Relaxed crystal structures

LaBrCl2 (P21/m), relaxed in r2SCAN+rVV10:
{"group": "P2_1/m", "cell": {"a": 7.658, "b": 4.414, "c": 7.825, "beta": 123.18}, "sites": [["La", "2e", 0.3343, 0.25, 0.6695], ["Br", "2e", 0.3559, 0.25, 0.2792], ["Cl", "2e", 0.695, 0.25, 0.0968], ["Cl", "2e", 0.9168, 0.25, 0.6052]]}

BaLaAgCl6 (P3), relaxed in r2SCAN+rVV10:
{"group": "P3", "cell": {"a": 7.661, "c": 4.502}, "sites": [["La", "1b", "1/3", "2/3", 0.25], ["Ba", "1c", "2/3", "1/3", 0.749], ["Ag", "1a", 0, 0, 0.1539], ["Cl", "3d", 0.3633, 0.296, 0.249], ["Cl", "3d", 0.6066, 0.705, 0.7507]]}

PbLaAgCl6 (P3), relaxed in r2SCAN+rVV10:
{"group": "P3", "cell": {"a": 7.47, "c": 4.453}, "sites": [["La", "1b", "1/3", "2/3", 0.25], ["Pb", "1c", "2/3", "1/3", 0.7596], ["Ag", "1a", 0, 0, 0.0456], ["Cl", "3d", 0.3732, 0.2964, 0.2507], ["Cl", "3d", 0.6159, 0.7075, 0.7506]]}

TlBaLaCl6 (P-6), relaxed in r2SCAN+rVV10:
{"group": "P-6", "cell": {"a": 8.012, "c": 4.378}, "sites": [["Tl", "1a", 0, 0, 0], ["Ba", "1c", "1/3", "2/3", 0], ["La", "1f", "2/3", "1/3", 0.5], ["Cl", "3j", 0.4204, 0.0954, 0], ["Cl", "3k", 0.0617, 0.7029, 0.5]]}

RaLaAgCl6 (P-6), relaxed in r2SCAN+rVV10:
{"group": "P-6", "cell": {"a": 7.796, "c": 4.515}, "sites": [["Ag", "1a", 0, 0, 0], ["Ra", "1d", "1/3", "2/3", 0.5], ["La", "1e", "2/3", "1/3", 0], ["Cl", "3j", 0.0599, 0.3552, 0], ["Cl", "3k", 0.4003, 0.2984, 0.5]]}

BaLaAgCl6 (P-6), relaxed in PBEsol:
{"group": "P-6", "cell": {"a": 7.635, "c": 4.452}, "sites": [["Ag", "1a", 0, 0, 0], ["Ba", "1d", "1/3", "2/3", 0.5], ["La", "1e", "2/3", "1/3", 0], ["Cl", "3j", 0.0658, 0.3585, 0], ["Cl", "3k", 0.4004, 0.3029, 0.5]]}

Tl2LaICl4 (P4/mmm), relaxed in PBEsol:
{"group": "P4/mmm", "cell": {"a": 4.727, "c": 10.782}, "sites": [["La", "1a", 0, 0, 0], ["Cl", "4i", 0, 0.5, 0.1528], ["Tl", "2h", 0.5, 0.5, 0.3445], ["I", "1b", 0, 0, 0.5]]}

TlLaBrCl3 (Pmc21), relaxed in r2SCAN+rVV10:
{"group": "Pmc2_1", "cell": {"a": 4.635, "b": 9.324, "c": 7.675}, "sites": [["La", "2a", 0, 0.8636, 0.25], ["Tl", "2b", 0.5, 0.3855, 0.2537], ["Cl", "2a", 0, 0.1552, 0.1286], ["Cl", "2b", 0.5, 0.7107, 0.3542], ["Cl", "2a", 0, 0.6104, 0.0497], ["Br", "2b", 0.5, 0.9179, 0.968]]}

NaBaLaCl6 (P3), relaxed in r2SCAN+rVV10:
{"group": "P3", "cell": {"a": 7.642, "c": 4.562}, "sites": [["La", "1b", "1/3", "2/3", 0.25], ["Ba", "1c", "2/3", "1/3", 0.7489], ["Na", "1a", 0, 0, -0.0252], ["Cl", "3d", 0.365, 0.2999, 0.2495], ["Cl", "3d", 0.6072, 0.7063, 0.7518]]}

LaICl2 (P21/m), relaxed in r2SCAN+rVV10:
{"group": "P2_1/m", "cell": {"a": 7.936, "b": 4.483, "c": 8.316, "beta": 127.04}, "sites": [["La", "2e", 0.3347, 0.25, 0.6746], ["I", "2e", 0.3154, 0.25, 0.2501], ["Cl", "2e", 0.6896, 0.25, 0.1075], ["Cl", "2e", 0.9187, 0.25, 0.5946]]}
